Relaxed crystal structures

HoGaBr6 (R-3m), relaxed in r2SCAN+rVV10:
{"group": "R-3m", "cell": {"a": 13.473, "c": 6.641}, "sites": [["Ho", "3a", 0, 0, 0], ["Ga", "3b", 0, 0, 0.5], ["Br", "18h", 0.0891, 0.9109, 0.2752]]}

HoGaBr6 (C2/c), relaxed in r2SCAN+rVV10:
{"group": "C2/c", "cell": {"a": 9.309, "b": 26.343, "c": 6.791, "beta": 136.81}, "sites": [["Ho", "4e", 0, 0.0399, 0.25], ["Ga", "4e", 0, 0.1777, 0.25], ["Br", "8f", 0.2515, 0.0343, 0.1706], ["Br", "8f", 0.2396, 0.1175, 0.6521], ["Br", "8f", 0.1907, 0.2136, 0.1944]]}

HoGaBr6 (P-1), relaxed in r2SCAN+rVV10:
{"group": "P-1", "cell": {"a": 6.794, "b": 8.05, "c": 10.91, "alpha": 89.99, "beta": 66.08, "gamma": 73.22}, "sites": [["Ho", "1a", 0, 0, 0], ["Ho", "1c", 0, 0.5, 0], ["Ga", "2i", -0.0037, 0.2502, 0.3837], ["Br", "2i", 0.3226, 0.1718, 0.9167], ["Br", "2i", 0.6779, 0.3292, 0.0728], ["Br", "2i", -0.0057, 0.0013, 0.2574], ["Br", "2i", -0.0097, 0.5012, 0.2588], ["Br", "2i", 0.3308, 0.1723, 0.4034], ["Br", "2i", 0.6675, 0.3248, 0.5756]]}

HoGaBr6 (C2/m), relaxed in r2SCAN+rVV10:
{"group": "C2/m", "cell": {"a": 6.964, "b": 12.02, "c": 12.725, "beta": 90.37}, "sites": [["Ho", "4g", 0, 0.3319, 0], ["Ga", "4i", 0.3012, 0, 0.4227], ["Br", "4i", 0.3509, 0, 0.1252], ["Br", "8j", 0.8273, 0.1724, 0.1247], ["Br", "4i", 0.3532, 0, 0.6151], ["Br", "8j", 0.1647, 0.163, 0.3731]]}

HoGaBr6 (P-1), relaxed in r2SCAN+rVV10:
{"group": "P-1", "cell": {"a": 6.949, "b": 6.7, "c": 11.677, "alpha": 73.12, "beta": 89.92, "gamma": 81.08}, "sites": [["Ho", "2i", 0.7503, 0.006, 0.908], ["Ga", "2i", 0.8125, 0.6479, 0.6349], ["Br", "2i", 0.1123, 0.7522, 0.9645], ["Br", "2i", 0.3822, 0.2424, 0.8817], ["Br", "2i", 0.8654, 0.2605, 0.6937], ["Br", "2i", 0.6125, 0.7391, 0.7892], ["Br", "2i", 0.6293, 0.7526, 0.4608], ["Br", "2i", 0.1093, 0.7479, 0.641]]}

HoGaBr6 (P2/c), no spin, relaxed in r2SCAN+rVV10:
{"group": "P2/c", "cell": {"a": 7.263, "b": 6.694, "c": 10.725, "beta": 85.78}, "sites": [["Ho", "2e", 0, -0.046, 0.25], ["Ga", "2f", 0.5, 0.0481, 0.25], ["Br", "4g", 0.2535, 0.2729, 0.3003], ["Br", "4g", 0.3544, 0.8354, 0.1149], ["Br", "4g", 0.8797, 0.2501, 0.5606]]}

LaGaBr6 (P2/c), no spin, relaxed in r2SCAN+rVV10:
{"group": "P2/c", "cell": {"a": 8.221, "b": 6.985, "c": 9.425, "beta": 87.22}, "sites": [["La", "2e", 0, 0.0699, 0.25], ["Ga", "2f", 0.5, 0.1376, 0.25], ["Br", "4g", 0.2907, 0.3535, 0.3206], ["Br", "4g", 0.3429, 0.9138, 0.1294], ["Br", "4g", 0.9312, 0.241, 0.5478]]}

HoGaBr6 (C2/m), relaxed in r2SCAN+rVV10:
{"group": "C2/m", "cell": {"a": 6.947, "b": 12.062, "c": 12.991, "beta": 101.18}, "sites": [["Ho", "4g", 0, 0.3335, 0], ["Ga", "4i", 0.7736, 0, 0.4238], ["Br", "4i", 0.3864, 0, 0.1223], ["Br", "8j", 0.8718, 0.174, 0.1252], ["Br", "4i", 0.8943, 0, 0.6158], ["Br", "8j", 0.6205, 0.1628, 0.3745]]}

HoGaBr6 (P-1), no spin, relaxed in r2SCAN+rVV10:
{"group": "P-1", "cell": {"a": 7.508, "b": 11.307, "c": 7.101, "alpha": 92.49, "beta": 117.15, "gamma": 85.73}, "sites": [["Ho", "2i", 0.0383, 0.0855, 0.2742], ["Ga", "2i", 0.2163, 0.3776, 0.2739], ["Br", "2i", 0.267, 0.0217, 0.0631], ["Br", "2i", 0.8036, 0.1156, 0.4825], ["Br", "2i", 0.3524, 0.2242, 0.5454], ["Br", "2i", 0.8802, 0.3051, 0.0837], ["Br", "2i", 0.3538, 0.359, 0.0463], ["Br", "2i", 0.2092, 0.5543, 0.4349]]}

HoGaBr6 (P21/c), relaxed in r2SCAN+rVV10:
{"group": "P2_1/a", "cell": {"a": 7.757, "b": 22.815, "c": 6.958, "beta": 119.29}, "sites": [["Ho", "4e", 0.0536, 0.0431, 0.2802], ["Ga", "4e", 0.2862, 0.1855, 0.3144], ["Br", "4e", 0.2627, 0.0115, 0.0644], ["Br", "4e", 0.826, 0.0601, 0.4815], ["Br", "4e", 0.3982, 0.1025, 0.5724], ["Br", "4e", 0.9392, 0.1555, 0.0998], ["Br", "4e", 0.3923, 0.1778, 0.0618], ["Br", "4e", 0.3571, 0.2639, 0.5425]]}

HoGaBr6 (P-1), relaxed in r2SCAN+rVV10:
{"group": "P-1", "cell": {"a": 6.967, "b": 6.963, "c": 63.243, "alpha": 89.95, "beta": 90.56, "gamma": 120.17}, "sites": [["Ho", "2i", 0.3334, 0.6664, -0.0001], ["Ho", "2i", 0.6771, 0.3372, 0.1002], ["Ho", "2i", 0.0102, 0.0045, 0.1004], ["Ho", "2i", 0.0214, 0.0072, 0.2005], ["Ho", "2i", 0.3558, 0.6769, 0.2006], ["Ga", "2i", 0.9941, 0.3473, 0.2855], ["Ga", "2i", 0.3861, 0.3392, 0.3171], ["Ga", "2i", 0.6519, 0.6798, 0.3846], ["Ga", "2i", 0.0373, 0.664, 0.4166], ["Ga", "2i", 0.3075, 0.0085, 0.484], ["Br", "2i", 0.3499, 0, 0.0251], ["Br", "2i", 0.003, 0.3489, 0.0251], ["Br", "2i", 0.6553, 0.6547, 0.0251], ["Br", "2i", 0.6936, 0.6709, 0.1254], ["Br", "2i", 0.3467, 0.0198, 0.1254], ["Br", "2i", 0.9991, 0.3257, 0.1254], ["Br", "2i", 0.9938, 0.6709, 0.0751], ["Br", "2i", 0.3407, 0.322, 0.0751], ["Br", "2i", 0.6883, 0.0162, 0.0752], ["Br", "2i", 0.0391, 0.3423, 0.2257], ["Br", "2i", 0.6903, 0.6907, 0.2257], ["Br", "2i", 0.345, 0.9985, 0.2255], ["Br", "2i", 0.337, 0.3419, 0.1754], ["Br", "2i", 0.6859, 0.9938, 0.1754], ["Br", "2i", 0.0321, 0.6864, 0.1755], ["Br", "2i", 0.0486, 0.353, 0.3243], ["Br", "2i", 0.3355, 0.3397, 0.2782], ["Br", "2i", 1.0245, 0.6725, 0.275], ["Br", "2i", 0.6901, 0.0216, 0.2761], ["Br", "2i", 0.3492, 0.0102, 0.327], ["Br", "2i", 0.6977, 0.6632, 0.3259], ["Br", "2i", 0.7028, 0.6832, 0.4235], ["Br", "2i", 0.9869, 0.6613, 0.3777], ["Br", "2i", 0.6905, 1.0086, 0.3743], ["Br", "2i", 0.3379, 0.3556, 0.3762], ["Br", "2i", -0.0024, 0.335, 0.427], ["Br", "2i", 0.3517, 0.9875, 0.425], ["Br", "2i", 0.3587, 0.0121, 0.5229], ["Br", "2i", 0.348, 0.3376, 0.4736], ["Br", "2i", -0.0074, 0.6852, 0.4757]]}

HoGaBr6 (P21/c), no spin, relaxed in r2SCAN+rVV10:
{"group": "P2_1/c", "cell": {"a": 10.303, "b": 8.007, "c": 14.609, "beta": 61.52}, "sites": [["Ho", "4e", 0.9966, 0.8785, 0.7532], ["Ga", "4e", 0.3597, 0.1258, 0.7834], ["Br", "4e", 0.8333, 0.1331, 0.8859], ["Br", "4e", 0.1481, 0.1238, 0.6083], ["Br", "4e", 0.1912, 0.8884, 0.838], ["Br", "4e", 0.1973, 0.3682, 0.832], ["Br", "4e", 0.4628, 0.1264, 0.8909], ["Br", "4e", 0.5127, 0.1231, 0.6087]]}

HoGaBr6 (P-1), relaxed in r2SCAN+rVV10:
{"group": "P-1", "cell": {"a": 6.928, "b": 8.789, "c": 9.522, "alpha": 68.6, "beta": 89.02, "gamma": 106.41}, "sites": [["Ho", "2i", 0.7977, 0.132, 0.9668], ["Ga", "2i", 0.3016, 0.6432, 0.6971], ["Br", "2i", 0.1196, 0.1088, 0.1289], ["Br", "2i", 0.4783, 0.1239, 0.7949], ["Br", "2i", 0.0498, 0.384, 0.7001], ["Br", "2i", 0.2855, 0.6054, 0.9637], ["Br", "2i", 0.6133, 0.6329, 0.6297], ["Br", "2i", 0.197, 0.8687, 0.5547]]}

HoGaBr6 (P-1), relaxed in r2SCAN+rVV10:
{"group": "P-1", "cell": {"a": 6.95, "b": 6.951, "c": 25.629, "alpha": 82.21, "beta": 89.68, "gamma": 60.25}, "sites": [["Ho", "2i", 0.0395, 0.0849, 0.1258], ["Ho", "2i", 0.2941, 0.2498, 0.8742], ["Ga", "2i", 0.1009, 0.5942, 0.4155], ["Ga", "2i", 0.4661, 0.2485, 0.337], ["Br", "2i", -0.0071, 0.1947, 0.9367], ["Br", "2i", 0.0432, 0.3779, 0.1887], ["Br", "2i", 0.1174, 0.608, 0.3184], ["Br", "2i", 0.1432, 0.873, 0.4396], ["Br", "2i", 0.2012, 0.4362, 0.5623], ["Br", "2i", 0.2567, 0.975, 0.811], ["Br", "2i", 0.241, 0.7099, 0.6873], ["Br", "2i", 0.2973, 0.5424, 0.9374], ["Br", "2i", 0.3553, 0.1123, 0.0637], ["Br", "2i", 0.3905, 0.7236, 0.1884], ["Br", "2i", 0.4281, -0.0299, 0.3107], ["Br", "2i", 0.4457, 0.2325, 0.4338]]}
